Relaxed point defects in AlGa2AsTe3 (Cc)

Each is one defect in a periodic cell, named by the atoms that it adds and removes. Nearby atoms may have rearranged, and its site needn't be the most stable one. Unless it was free, the lattice is the bulk crystal's, which may come from another functional.

One interstitial As atom (Al8As9Ga16Te24, charge +3), loosely relaxed in r2SCAN+rVV10:
57
Lattice="0.0083 0 11.6047 -8.2602 -8.3337 5.8009 8.2602 -8.3337 -5.8009" pbc="T T T"
Te 6.348 -9.38 -4.34
Te 4.275 -7.411 -1.421
Te 4.16 -11.331 -1.296
Ga 0.165 -9.498 -0.083
Al 4.148 -5.263 -0.029
Ga -0.047 -5.287 0.083
Te 5.992 -9.312 1.348
As 2.019 -13.553 1.482
Te -2.123 -9.364 1.502
Te 2.14 -9.313 1.488
Te -2.077 -13.753 1.595
Te 2.082 -5.414 1.633
Al 2.08 -11.502 2.839
Al -2.041 -3.214 2.816
Ga -2.179 -11.564 3.015
Ga 6.327 -7.189 2.981
Ga 2.002 -3.147 2.967
Ga -1.857 -7.173 3.064
Te -0.211 -15.667 4.21
As 4.116 -11.385 4.29
Te -4.209 -7.383 4.326
Te 3.994 -7.369 4.251
As -0.048 -3.237 4.332
As -4.164 -11.523 4.426
Te 0.236 -7.371 4.442
Te -0.019 -11.316 4.5
Ga -0.097 -1.203 5.655
Ga -0.175 -13.584 5.826
Ga 4.061 -5.29 5.843
Al 0.033 -5.22 5.807
Ga -4.036 -9.558 5.915
Ga 4.239 -9.481 5.87
Ga -4.234 -5.226 5.874
Te 2.095 -13.646 7.247
Te -6.381 -9.385 7.157
Te 1.911 -9.378 7.161
As -2.133 -13.565 7.288
Te -1.95 -9.318 7.334
As 2.052 -5.27 7.254
Te -2.094 -5.379 7.435
Al -2.047 -11.514 8.656
Ga -6.195 -7.234 8.697
Ga -2.108 -3.078 8.727
Ga 2.017 -11.429 8.817
Ga 2.194 -7.239 8.751
Al 2.149 -3.364 8.752
Te -0.15 -7.332 10.035
As -0.045 -11.511 10.148
Te 0.186 -15.635 10.194
Te -4.004 -7.375 10.175
Te -4.136 -11.331 10.343
Te 0.02 -3.012 10.32
Al -4.021 -5.031 11.471
Al 0.027 -13.501 11.589
As -4.505 -7.838 12.815
As -2.095 -5.268 13.052
Te -6.547 -9.332 13.36

One interstitial As atom (Al8As9Ga16Te24, charge -1), loosely relaxed in r2SCAN+rVV10:
57
Lattice="0.0083 0 11.6047 -8.2602 -8.3337 5.8009 8.2602 -8.3337 -5.8009" pbc="T T T"
Te 6.273 -9.372 -4.32
Te 4.214 -7.378 -1.463
Te 4.167 -11.425 -1.305
Al 4.164 -5.187 -0.13
Ga 0.059 -9.521 -0.014
Te 2.216 -9.417 1.321
Te 6.052 -9.326 1.347
As 1.972 -13.553 1.497
Te 2.064 -5.39 1.498
Te -2.077 -13.689 1.608
Ga -2.277 -7.155 2.721
Al 2.034 -11.483 2.823
Al -2.056 -3.24 2.806
Ga -2.165 -11.386 2.928
Ga 6.412 -7.18 2.904
Ga 1.947 -3.184 2.951
Te -0.192 -15.744 4.271
As -4.18 -11.459 4.336
As 4.024 -11.396 4.314
Te -4.621 -7.367 4.308
Te 1.1 -7.426 4.324
Te 4.171 -7.34 4.274
As -0.083 -3.289 4.319
Te -0.034 -11.295 4.499
As -1.446 -7.432 4.871
Al -0.039 -5.427 5.596
Ga -0.082 -13.6 5.817
Ga -4.093 -9.496 5.848
Ga 0.074 -1.293 5.808
Ga 4.171 -9.499 5.87
Ga -4.238 -5.315 5.921
Ga 3.99 -5.285 5.926
As -2.11 -13.574 7.194
Te -6.404 -9.396 7.197
Te 1.843 -9.341 7.159
As 1.932 -5.208 7.256
Te 2.078 -13.661 7.353
Te -2.054 -9.399 7.406
Te -2.061 -5.295 7.446
Al 2.085 -3.198 8.648
Al -2.058 -11.616 8.669
Ga -6.155 -7.221 8.74
Ga 2.119 -7.166 8.717
Ga 2.007 -11.412 8.782
Ga -2.177 -3.064 8.781
Te -0.205 -7.376 10.021
As -0.056 -11.522 10.147
Te 0.213 -15.677 10.155
Te -4.07 -7.345 10.187
Te -4.158 -11.425 10.28
Te -0.001 -2.965 10.3
Al -4.161 -5.116 11.438
Al 0.024 -13.53 11.559
Ga -0.097 -5.265 11.576
Te -2.273 -9.379 12.836
As -2.163 -5.175 12.904
Te -6.091 -9.38 13.043

One interstitial As atom (Al8As9Ga16Te24, charge -3), loosely relaxed in r2SCAN+rVV10:
57
Lattice="0.0083 0 11.6047 -8.2602 -8.3337 5.8009 8.2602 -8.3337 -5.8009" pbc="T T T"
Te 6.26 -9.376 -4.366
Te 4.158 -7.362 -1.432
Te 4.246 -11.246 -1.162
Al 4.207 -5.211 0.001
Ga 0.03 -9.501 0.071
Ga -0.162 -5.279 0.113
As 1.955 -13.537 1.338
Te 6.118 -9.309 1.355
Te -2.092 -13.621 1.527
Te 2.155 -9.399 1.479
Te 2.072 -5.362 1.573
Al 2.04 -11.59 2.843
Ga 6.231 -7.17 2.923
Ga -2.025 -7.147 2.942
Al -2.002 -3.15 2.927
Ga 1.986 -3.072 2.905
Ga -2.086 -11.429 3.043
Te -0.79 -15.825 3.953
Te -4.331 -7.399 4.234
Te 3.918 -7.362 4.212
As 4.037 -11.553 4.31
As -4.152 -11.542 4.387
Te 0.075 -7.319 4.383
As 0.016 -3.06 4.352
Te 0.063 -11.483 4.559
Al 0.03 -5.104 5.698
Ga 0.26 -0.951 5.705
Ga 0.129 -13.937 5.755
Ga -4.043 -9.53 5.833
Ga 4.156 -9.544 5.786
Ga -4.223 -5.282 5.808
Ga 4.009 -5.23 5.794
Te -6.433 -9.409 6.991
As -2.043 -13.58 7.221
Te -1.938 -9.373 7.248
Te 1.878 -9.31 7.162
As 1.998 -5.193 7.225
Te -2.042 -5.336 7.342
Te 2.158 -13.537 7.599
Ga -6.669 -7.224 8.459
Al -2.06 -11.556 8.604
Ga 2.127 -7.143 8.704
Al 2.102 -3.258 8.729
Ga -2.183 -3.081 8.731
Ga 2.08 -11.307 8.893
As -0.069 -11.406 10.119
Te -0.132 -7.362 10.054
Te 0.04 -15.662 10.212
Te -3.345 -7.295 10.243
Te -4.141 -11.267 10.265
Te -0.034 -3.061 10.285
As -5.952 -7.223 10.671
Al -0.011 -13.439 11.469
Al -4.167 -5.234 11.558
Te -2.253 -9.352 13.018
As -2.169 -5.147 13.13
Te -6.066 -9.396 13.261

One interstitial As atom (Al8As9Ga16Te24, charge +2, atomic moments summing to 0.6 μB), loosely relaxed in r2SCAN+rVV10:
57
Lattice="0.0083 0 11.6047 -8.2602 -8.3337 5.8009 8.2602 -8.3337 -5.8009" pbc="T T T"
Te 6.347 -9.37 -4.323
Te 4.28 -7.369 -1.422
Te 4.144 -11.331 -1.316
Al 4.156 -5.206 -0.054
Ga 0.285 -9.529 -0.005
Ga -0.059 -5.3 0.069
Te -1.973 -9.371 1.423
Te 5.94 -9.331 1.366
As 2.031 -13.562 1.48
Te 2.307 -9.342 1.507
Te -2.062 -13.73 1.598
Te 2.09 -5.396 1.61
Al -2.06 -3.224 2.799
Al 2.109 -11.516 2.856
Ga -2.14 -11.509 2.98
Ga -1.863 -7.194 3.016
Ga 6.313 -7.181 2.968
Ga 1.99 -3.14 2.964
Te -0.211 -15.625 4.224
Te -4.215 -7.41 4.299
Te 3.991 -7.369 4.26
As -0.071 -3.225 4.316
As -4.157 -11.478 4.371
As 4.104 -11.458 4.355
Te 0.227 -7.356 4.42
Te 0.004 -11.311 4.498
Ga -0.171 -1.191 5.636
Ga -4.232 -5.238 5.849
Al 0.021 -5.209 5.792
Ga -0.137 -13.543 5.874
Ga -4.034 -9.55 5.908
Ga 4.245 -9.5 5.872
Ga 4.063 -5.292 5.857
Te 1.911 -9.314 7.144
Te -6.386 -9.383 7.151
As 2.037 -5.249 7.247
As -2.139 -13.541 7.29
Te -1.931 -9.33 7.309
Te 2.049 -13.614 7.359
Te -2.097 -5.388 7.428
Al -2.031 -11.498 8.677
Ga -6.187 -7.241 8.704
Al 2.124 -3.322 8.725
Ga 1.993 -11.378 8.767
Ga 2.192 -7.208 8.754
Ga -2.14 -3.102 8.754
Te -0.122 -7.378 10.065
Te 0.129 -15.666 10.246
As -0.016 -11.482 10.159
Te -4.008 -7.424 10.177
Te -4.145 -11.34 10.339
Te 0.009 -3.023 10.317
Al 0.036 -13.49 11.578
Al -4.084 -5.129 11.552
As -4.55 -7.989 12.799
As -2.094 -5.279 13.051
Te -6.671 -9.327 13.352

One interstitial As atom (Al8As9Ga16Te24, charge -2, atomic moments summing to 0.6 μB), loosely relaxed in r2SCAN+rVV10:
57
Lattice="0.0083 0 11.6047 -8.2602 -8.3337 5.8009 8.2602 -8.3337 -5.8009" pbc="T T T"
Te 6.267 -9.365 -4.371
Te 4.153 -7.368 -1.437
Te 4.206 -11.262 -1.199
Al 4.214 -5.211 -0.015
Ga 0.025 -9.493 0.071
Ga -0.134 -5.269 0.125
As 1.95 -13.526 1.342
Te 6.101 -9.334 1.37
Te -2.088 -13.628 1.526
Te 2.153 -9.38 1.473
As -2.145 -5.152 1.534
Te 2.089 -5.36 1.585
Al 2.052 -11.568 2.831
Ga -2.016 -7.157 2.949
Ga 6.248 -7.176 2.919
Al -2.008 -3.139 2.914
Ga 1.989 -3.072 2.918
Ga -2.105 -11.425 3.016
Te -0.8 -15.777 4.042
Te -4.328 -7.381 4.246
Te 3.94 -7.36 4.24
As 4.043 -11.546 4.325
As -4.157 -11.533 4.383
Te 0.083 -7.326 4.385
As 0.007 -3.063 4.355
Te 0.052 -11.465 4.534
Ga 0.141 -13.875 5.73
Al 0.023 -5.115 5.699
Ga 0.224 -0.98 5.726
Ga -4.04 -9.519 5.825
Ga 4.164 -9.542 5.799
Ga -4.231 -5.274 5.817
Ga 4.009 -5.234 5.811
Te -6.421 -9.412 7.006
As -2.018 -13.586 7.204
Te -1.946 -9.361 7.247
Te 1.889 -9.319 7.164
As 1.994 -5.2 7.223
Te -2.056 -5.349 7.344
Te 2.149 -13.562 7.561
Ga -6.666 -7.221 8.462
Al -2.047 -11.554 8.583
Ga 2.115 -7.152 8.709
Al 2.099 -3.26 8.723
Ga -2.183 -3.103 8.741
Ga 2.046 -11.332 8.87
As -0.077 -11.401 10.119
Te -0.143 -7.341 10.077
Te 0.054 -15.664 10.207
Te -3.358 -7.298 10.239
Te -4.125 -11.292 10.258
Te -0.033 -3.067 10.285
As -5.959 -7.266 10.673
Al -0.011 -13.439 11.46
Al -4.121 -5.233 11.567
Te -2.263 -9.343 13.005
Te -6.085 -9.4 13.245

One interstitial Ga atom (Al8As8Ga17Te24, charge +3), relaxed in r2SCAN+rVV10:
57
Lattice="0.0083 0 11.6047 -8.2602 -8.3337 5.8009 8.2602 -8.3337 -5.8009" pbc="T T T"
Ga 6.084 -7.368 -2.888
Te 4.117 -11.31 -1.312
Te 4.06 -7.423 -1.269
Ga 0.072 -9.511 0.041
Al 4.167 -5.064 -0.01
As 2.045 -13.511 1.406
Te 6.008 -9.34 1.359
Te 2.158 -9.298 1.477
Te 2.069 -5.373 1.585
Al 2.115 -11.488 2.809
Ga -1.971 -7.171 2.948
Ga 6.311 -7.192 2.931
Al -2.058 -3.252 2.895
Ga 2 -3.091 2.937
Ga -2.144 -11.286 3.044
Te -4.306 -7.336 4.224
Te 3.952 -7.335 4.192
As 4.094 -11.476 4.335
As -4.199 -11.435 4.343
Te 0.148 -7.353 4.339
As -0.037 -3.165 4.327
Te 0.026 -15.672 4.38
Te 0.043 -11.253 4.485
Al -0.004 -5.208 5.722
Ga -4.032 -9.461 5.838
Ga 4.12 -9.469 5.753
Ga -4.175 -5.264 5.83
Ga 3.923 -5.242 5.757
Ga -0.099 -13.45 5.902
Ga 0.057 -1.307 5.92
Te 6.372 -9.425 7.127
Te -6.369 -9.343 7.119
Te 1.883 -9.35 7.134
As 1.989 -5.184 7.245
As -2.117 -13.535 7.27
Te -1.933 -9.314 7.259
Te 2.06 -13.705 7.394
Te -2.06 -5.392 7.397
Al -2.053 -11.477 8.627
Ga -5.981 -7.178 8.592
Ga 2.047 -7.185 8.648
Al 2.087 -3.143 8.629
Ga -2.147 -3.128 8.734
Ga 1.975 -11.447 8.756
Te -0.181 -7.364 10.049
As -0.06 -11.461 10.138
Te 0.135 -15.745 10.172
Te -4.029 -7.366 10.189
Te -4.132 -11.284 10.292
Te -0.003 -3.017 10.278
Al 0.144 -13.536 11.435
Al -4.12 -5.175 11.53
Ga -0.081 -5.273 11.643
Te -2.247 -9.304 12.935
As -2.117 -5.217 13.026
Te -2.071 -13.478 13.051
Te -6.076 -9.315 13.059

One interstitial Ga atom (Al8As8Ga17Te24, charge +1), relaxed in r2SCAN+rVV10:
57
Lattice="0.0083 0 11.6047 -8.2602 -8.3337 5.8009 8.2602 -8.3337 -5.8009" pbc="T T T"
Te 6.303 -9.338 -4.341
Te 4.257 -7.296 -1.411
Te 4.134 -11.262 -1.33
Ga 0.04 -9.456 0.026
Al 4.112 -5.125 -0.044
Ga -0.057 -5.216 0.09
As 1.995 -13.399 1.356
Te 5.873 -9.29 1.389
Te 2.127 -9.249 1.464
Te -1.992 -13.733 1.671
Te 2.065 -5.161 1.654
Al 2.071 -11.422 2.821
Al -2.074 -3.176 2.816
Ga -2.149 -11.421 2.937
Ga -1.98 -7.176 2.922
Ga 6.226 -7.137 2.95
Ga 1.954 -2.803 3.071
Te -0.11 -15.688 4.236
Te -4.295 -7.298 4.231
As 4.054 -11.461 4.347
As -4.171 -11.447 4.332
Te 3.917 -7.37 4.261
Te 0.111 -7.356 4.355
As -0.123 -3.159 4.374
Te -0.003 -11.292 4.486
Al 0.027 -5.201 5.726
Ga -0.098 -13.572 5.816
Ga -4.043 -9.46 5.79
Ga 4.207 -9.506 5.844
Ga -4.211 -5.191 5.809
Ga -0.139 -1.205 5.869
Ga 4.11 -5.41 5.972
Te -6.394 -9.234 6.996
As -2.121 -13.539 7.212
Te 1.892 -9.308 7.157
As 2.021 -5.243 7.248
Te -1.99 -9.302 7.288
Te 2.045 -13.679 7.392
Te -2.071 -5.31 7.37
Ga -6.146 -7.069 8.525
Al -1.967 -11.507 8.577
Al 2.108 -3.247 8.659
Ga 2.001 -11.394 8.756
Ga 2.159 -7.19 8.773
Ga -2.174 -3.069 8.762
Te -3.953 -7.213 9.981
As -0.036 -11.409 10.114
Te -0.16 -7.293 10.077
Te 0.057 -15.63 10.183
Te -3.974 -11.565 10.315
Te 0 -2.978 10.27
Ga -5.663 -9.231 10.608
Al -0.013 -13.434 11.498
Al -4.134 -5.124 11.571
Te -2.276 -9.317 12.94
As -2.117 -5.212 13.033
Te -6.309 -9.262 13.25

One interstitial Al atom (Al9As8Ga16Te24, charge +3), relaxed in r2SCAN+rVV10:
57
Lattice="0.0083 0 11.6047 -8.2602 -8.3337 5.8009 8.2602 -8.3337 -5.8009" pbc="T T T"
Te 6.244 -9.291 -4.348
Te 4.191 -7.36 -1.493
Te 4.065 -11.303 -1.346
Al 4.102 -5.198 -0.12
Ga 0.066 -9.468 -0.011
Te 5.974 -9.324 1.279
As 1.953 -13.54 1.4
Te 2.145 -9.251 1.434
Te 2.013 -5.326 1.528
Te -2.117 -13.72 1.551
Al 2.158 -11.463 2.691
Ga -2.333 -11.428 2.809
Ga -2.142 -7.196 2.802
Al -2.114 -3.153 2.79
Ga 6.261 -7.218 2.9
Ga 1.929 -3.076 2.896
Te -0.237 -15.696 4.19
Te -4.377 -7.313 4.193
Te 3.918 -7.314 4.18
Te 0.105 -7.242 4.188
As -4.264 -11.487 4.299
Te -0.063 -11.532 4.308
As 4.065 -11.481 4.272
As -0.106 -3.118 4.279
Ga -4.222 -9.486 5.701
Ga 4.3 -9.478 5.657
Al -0.158 -9.312 5.769
Ga -4.272 -5.232 5.819
Ga 4.015 -5.244 5.804
Al -0.04 -5.08 5.755
Ga 0.046 -1.168 5.808
Ga -0.127 -13.734 5.914
Te -6.437 -9.302 7.112
As -2.182 -13.574 7.209
Te 2.038 -9.331 7.243
As 1.976 -5.169 7.19
Te 2.066 -13.749 7.35
Te -2.192 -9.263 7.38
Te -2.119 -5.361 7.358
Al 2.008 -3.129 8.583
Al -2.082 -11.61 8.657
Ga -6.162 -7.16 8.706
Ga -2.161 -3.07 8.689
Ga 1.916 -11.561 8.774
Ga 2.067 -7.028 8.784
Te -0.246 -7.319 10.024
Te 0.092 -15.688 10.133
As -0.102 -11.461 10.134
Te -4.07 -7.355 10.134
Te -4.181 -11.297 10.247
Te -0.05 -2.939 10.256
Al -0.029 -13.52 11.494
Al -4.126 -5.172 11.472
Ga -0.133 -5.205 11.597
Te -2.288 -9.327 12.848
Te -6.098 -9.315 13.004
As -2.152 -5.182 13

Te in place of one Ga atom (Al8As8Ga15Te25, charge +1), relaxed in r2SCAN+rVV10:
56
Lattice="0.0083 0 11.6047 -8.2602 -8.3337 5.8009 8.2602 -8.3337 -5.8009" pbc="T T T"
Te 6.309 -9.325 -4.338
Te 4.158 -11.336 -1.357
Te 4.213 -7.369 -1.423
Al 4.131 -5.197 -0.054
Al 0.01 -13.527 0.002
Te 0.122 -9.365 0.071
Te 6.068 -9.306 1.359
As 2.004 -13.558 1.48
Te 2.558 -9.451 1.485
Te -2.09 -13.686 1.606
Te 2.034 -5.387 1.571
Al -2.022 -3.183 2.794
Al 2.126 -11.564 2.901
Ga -2.064 -7.194 2.946
Ga 6.267 -7.159 2.946
Ga 1.965 -3.111 2.919
Ga -2.213 -11.433 2.988
Te -0.172 -15.668 4.246
Te 3.948 -7.353 4.243
Te 0.082 -7.382 4.321
Te -4.35 -7.324 4.294
As -0.044 -3.132 4.326
As -4.22 -11.494 4.39
As 4.119 -11.482 4.376
Te -0.012 -11.283 4.466
Al 0.03 -5.187 5.679
Ga -0.088 -13.562 5.827
Ga -4.069 -9.499 5.846
Ga 4.22 -9.496 5.842
Ga 4.066 -5.247 5.819
Ga 0.12 -1.155 5.817
Ga -4.251 -5.23 5.863
Te -6.378 -9.327 7.149
Te 1.887 -9.302 7.128
As -2.117 -13.546 7.232
Te -1.942 -9.329 7.24
As 2.031 -5.176 7.184
Te 2.075 -13.683 7.357
Te -2.059 -5.314 7.355
Al -2.076 -11.495 8.59
Al 2.096 -3.18 8.638
Ga 2.048 -11.411 8.691
Ga 2.192 -7.128 8.669
Ga -6.11 -7.205 8.751
Ga -2.136 -3.069 8.758
Te -0.243 -7.046 9.75
As -0.018 -11.576 10.066
Te 0.121 -15.636 10.162
Te -3.991 -7.362 10.154
Te -4.138 -11.328 10.252
Te 0.01 -2.906 10.284
Al -4.079 -5.192 11.53
Ga -0.09 -5.183 11.621
Te -2.648 -9.352 13.045
As -2.105 -5.234 13.039
Te -6.08 -9.285 13.136

Te in place of one Al atom (Al7As8Ga16Te25, charge +3), relaxed in r2SCAN+rVV10:
56
Lattice="0.0083 0 11.6047 -8.2602 -8.3337 5.8009 8.2602 -8.3337 -5.8009" pbc="T T T"
Te 6.336 -9.318 -4.394
Te 4.341 -7.095 -1.693
Te 4.159 -11.271 -1.362
Al 4.158 -5.044 -0.022
Ga 0.032 -9.446 0.082
Ga -0.081 -5.276 0.064
Te 5.873 -9.399 1.21
Te 2.18 -9.279 1.415
As 2.156 -13.535 1.535
Te 2.091 -5.415 1.592
Te -2.372 -13.938 1.997
Al 2.073 -11.414 2.846
Ga 6.341 -7.321 2.769
Al -2.019 -3.167 2.774
Ga -1.924 -7.209 2.928
Ga 2.016 -3.138 2.95
Ga -2.216 -11.433 3.025
Te 4.097 -7.337 4.232
Te -0.155 -15.642 4.285
As 4.084 -11.452 4.313
Te -4.227 -7.325 4.271
As -0.035 -3.148 4.301
As -4.231 -11.365 4.4
Te 0.166 -7.353 4.371
Te -0.021 -11.279 4.477
Al -0.036 -5.171 5.699
Ga 4.234 -9.491 5.802
Ga -4.151 -5.204 5.79
Ga -0.071 -1.186 5.766
Ga -0.052 -13.524 5.865
Ga -4.032 -9.427 5.908
Ga 3.99 -5.302 5.904
Te 1.9 -9.275 7.087
Te -6.373 -9.348 7.161
As 1.929 -5.142 7.221
As -2.092 -13.56 7.251
Te 2.134 -13.614 7.343
Te -1.924 -9.346 7.333
Te -2.071 -5.383 7.394
Al -2.099 -11.535 8.65
Ga 2.078 -11.367 8.668
Ga 2.053 -7.13 8.652
Al 2.031 -3.191 8.733
Ga -2.17 -3.1 8.712
Ga -6.111 -7.279 8.788
Te 0.454 -16.061 9.562
As 0.002 -11.32 10.05
Te -0.176 -7.344 10.044
Te -4.001 -7.369 10.187
Te -0.058 -3.009 10.331
Te -4.141 -11.342 10.38
Al -4.058 -5.151 11.494
Te -0.001 -13.489 11.57
Te -2.297 -9.374 12.959
As -2.097 -5.236 13.042
Te -6.379 -9.154 13.297

Te in place of one Al atom (Al7As8Ga16Te25, charge +1), loosely relaxed in r2SCAN+rVV10:
56
Lattice="0.0083 0 11.6047 -8.2602 -8.3337 5.8009 8.2602 -8.3337 -5.8009" pbc="T T T"
Te 6.311 -9.331 -4.351
Te 4.167 -7.367 -1.378
Te 4.139 -11.322 -1.326
Al 4.12 -5.148 -0.065
Ga 0.037 -9.479 -0.022
Te -0.034 -13.309 0.06
Te 5.934 -9.328 1.291
Te 2.137 -9.381 1.412
As 2.296 -13.673 1.584
Te 2.058 -5.375 1.596
Te -2.429 -13.944 1.873
Al 2.107 -11.539 2.806
Al -2.031 -3.17 2.828
Ga -2.209 -11.519 2.947
Ga -1.927 -7.233 2.894
Ga 6.317 -7.202 2.861
Ga 1.981 -3.109 2.94
Te -0.13 -15.651 4.236
Te -4.242 -7.328 4.211
Te 4.034 -7.335 4.209
As 4.098 -11.451 4.314
As -0.038 -3.121 4.348
As -4.223 -11.443 4.357
Te -0.01 -11.345 4.412
Te 0.152 -7.343 4.359
Al 0.005 -5.169 5.715
Ga -0.068 -13.55 5.836
Ga -4.095 -9.463 5.817
Ga 4.238 -9.479 5.798
Ga -4.103 -5.272 5.819
Ga -0.012 -1.137 5.808
Ga 4.002 -5.272 5.859
Te 1.924 -9.253 7.083
As -2.118 -13.544 7.204
Te -6.386 -9.325 7.165
Te -1.988 -9.293 7.21
As 1.963 -5.16 7.223
Te 2.132 -13.594 7.313
Te -2.019 -5.355 7.41
Al -2.12 -11.472 8.522
Ga 2.063 -11.347 8.646
Ga 2.116 -7.133 8.721
Al 2.048 -3.172 8.681
Ga -2.142 -3.067 8.728
Ga -5.992 -7.313 8.849
Te 0.364 -15.719 9.841
As -0.058 -11.238 9.857
Te -0.191 -7.308 10.03
Te -4.134 -11.341 10.299
Te -3.958 -7.452 10.346
Te -0.022 -2.981 10.32
Al -4.035 -5.154 11.492
Ga -0.083 -5.247 11.661
Te -2.248 -9.411 12.953
As -2.092 -5.219 13.059
Te -6.368 -9.135 13.342

Te in place of one Al atom (Al7As8Ga16Te25, charge +2, atomic moments summing to 0.6 μB), relaxed in r2SCAN+rVV10:
56
Lattice="0.0083 0 11.6047 -8.2602 -8.3337 5.8009 8.2602 -8.3337 -5.8009" pbc="T T T"
Te 6.324 -9.326 -4.37
Te 4.248 -7.242 -1.534
Te 4.147 -11.288 -1.341
Te -0.027 -13.404 0.027
Ga 0.031 -9.468 0.026
Al 4.135 -5.099 -0.043
Ga -0.087 -5.258 0.061
Te 5.904 -9.366 1.251
Te 2.157 -9.325 1.407
As 2.238 -13.596 1.56
Te 2.072 -5.393 1.599
Te -2.406 -13.945 1.938
Al 2.091 -11.468 2.826
Ga 6.334 -7.262 2.816
Al -2.028 -3.168 2.803
Ga -1.924 -7.219 2.907
Ga -2.211 -11.484 2.981
Ga 1.999 -3.12 2.951
Te -4.229 -7.326 4.245
Te 4.067 -7.339 4.22
Te -0.139 -15.648 4.26
As 4.091 -11.451 4.314
As -0.039 -3.137 4.325
As -4.226 -11.409 4.375
Te -0.018 -11.306 4.445
Te 0.154 -7.347 4.367
Al -0.013 -5.171 5.71
Ga -0.067 -13.535 5.847
Ga 4.239 -9.486 5.801
Ga -4.119 -5.231 5.803
Ga -0.044 -1.165 5.786
Ga -4.06 -9.451 5.858
Ga 3.998 -5.295 5.888
Te 1.914 -9.264 7.081
As -2.108 -13.551 7.228
Te -6.377 -9.337 7.163
As 1.946 -5.152 7.224
Te 2.13 -13.601 7.32
Te -1.959 -9.32 7.276
Te -2.041 -5.376 7.405
Al -2.107 -11.505 8.59
Ga 2.073 -11.356 8.653
Ga 2.077 -7.132 8.686
Al 2.038 -3.181 8.708
Ga -2.158 -3.087 8.718
Ga -6.052 -7.291 8.812
Te 0.425 -15.886 9.682
As -0.021 -11.285 9.95
Te -0.187 -7.324 10.038
Te -4.133 -11.346 10.345
Te -3.981 -7.404 10.258
Te -0.042 -2.991 10.325
Al -4.046 -5.149 11.493
Te -2.276 -9.394 12.956
As -2.095 -5.224 13.051
Te -6.383 -9.138 13.326

As in place of one Al atom (Al7As9Ga16Te24, charge +2), loosely relaxed in r2SCAN+rVV10:
56
Lattice="0.0083 0 11.6047 -8.2602 -8.3337 5.8009 8.2602 -8.3337 -5.8009" pbc="T T T"
Te 6.312 -9.348 -4.401
Te 4.371 -7.105 -1.719
Te 4.17 -11.279 -1.334
Al 4.16 -5.077 -0.048
Ga 0.06 -9.499 0.072
Te 6.005 -9.305 1.325
As 2.019 -13.57 1.418
Te 2.201 -9.307 1.418
Te 2.086 -5.408 1.575
Te -2.246 -13.92 1.853
Al 2.055 -11.476 2.79
Al -2.023 -3.179 2.788
Ga -1.949 -7.222 2.911
Ga 6.314 -7.189 2.92
Ga -2.203 -11.451 2.979
Ga 2.013 -3.138 2.956
Te 4.012 -7.342 4.244
Te -0.163 -15.676 4.28
As 4.057 -11.475 4.291
Te -4.248 -7.349 4.259
As -0.037 -3.129 4.313
As -4.214 -11.399 4.37
Te 0.142 -7.352 4.356
Te -0.021 -11.306 4.456
Al -0.028 -5.166 5.686
Ga -0.063 -13.553 5.847
Ga 4.203 -9.518 5.799
Ga -4.199 -5.229 5.788
Ga 0.066 -1.181 5.834
Ga -4.031 -9.461 5.882
Ga 3.995 -5.29 5.889
Te -6.371 -9.37 7.15
Te 1.894 -9.314 7.128
As -2.099 -13.542 7.242
As 1.941 -5.157 7.214
Te 2.12 -13.646 7.342
Te -1.931 -9.343 7.32
Te -2.082 -5.357 7.369
Al -2.072 -11.529 8.653
Ga 2.058 -11.414 8.72
Ga -6.145 -7.254 8.737
Ga 2.079 -7.137 8.658
Al 2.059 -3.159 8.667
Ga -2.171 -3.091 8.717
Te 0.304 -15.593 10.041
As -0.003 -11.435 10.11
Te -0.154 -7.363 10.057
Te -4.01 -7.346 10.115
Te -0.034 -3.006 10.29
Te -4.129 -11.336 10.357
Al -4.077 -5.167 11.481
As -0.046 -13.472 11.578
Ga -0.081 -5.264 11.658
Te -2.279 -9.378 12.925
As -2.11 -5.241 13.032
Te -6.23 -9.206 13.253

As in place of one Al atom (Al7As9Ga16Te24, charge +1, atomic moments summing to 0.6 μB), relaxed in r2SCAN+rVV10:
56
Lattice="0.0083 0 11.6047 -8.2602 -8.3337 5.8009 8.2602 -8.3337 -5.8009" pbc="T T T"
Te 6.305 -9.334 -4.378
Te 4.251 -7.279 -1.508
Te 4.157 -11.306 -1.334
Al 4.14 -5.128 -0.06
Ga 0.069 -9.497 0.035
As 2.094 -13.574 1.432
Te 2.186 -9.32 1.427
Te 6.027 -9.3 1.35
Te 2.07 -5.371 1.588
Te -2.301 -13.872 1.808
Al 2.078 -11.493 2.789
Al -2.031 -3.172 2.797
Ga -2.207 -11.474 2.948
Ga -1.957 -7.213 2.906
Ga 6.311 -7.159 2.931
Ga 1.995 -3.106 2.956
Te -4.263 -7.352 4.242
Te 4.005 -7.33 4.239
Te -0.161 -15.67 4.262
As 4.072 -11.46 4.303
As -0.049 -3.124 4.324
As -4.216 -11.435 4.357
Te -0.018 -11.323 4.431
Te 0.128 -7.349 4.359
Al -0.005 -5.164 5.699
Ga -0.07 -13.557 5.838
Ga 4.209 -9.495 5.804
Ga -4.164 -5.252 5.802
Ga 0.073 -1.168 5.828
Ga -4.053 -9.481 5.853
Ga 3.998 -5.269 5.884
Te 1.896 -9.306 7.116
As -2.108 -13.537 7.226
Te -6.375 -9.341 7.153
As 1.952 -5.186 7.229
Te 2.109 -13.652 7.34
Te -1.951 -9.331 7.279
Te -2.051 -5.352 7.378
Al -2.065 -11.511 8.618
Al 2.065 -3.171 8.645
Ga 2.045 -11.405 8.7
Ga -6.115 -7.227 8.746
Ga 2.105 -7.159 8.699
Ga -2.152 -3.084 8.729
Te -0.176 -7.349 10.048
Te 0.253 -15.573 10.092
As -0.009 -11.403 10.056
Te -4.005 -7.352 10.155
Te -4.123 -11.337 10.32
Te -0.016 -2.995 10.292
Al -4.079 -5.158 11.488
As -0.028 -13.44 11.604
Ga -0.083 -5.257 11.655
Te -2.247 -9.374 12.936
As -2.112 -5.225 13.035
Te -6.156 -9.273 13.158
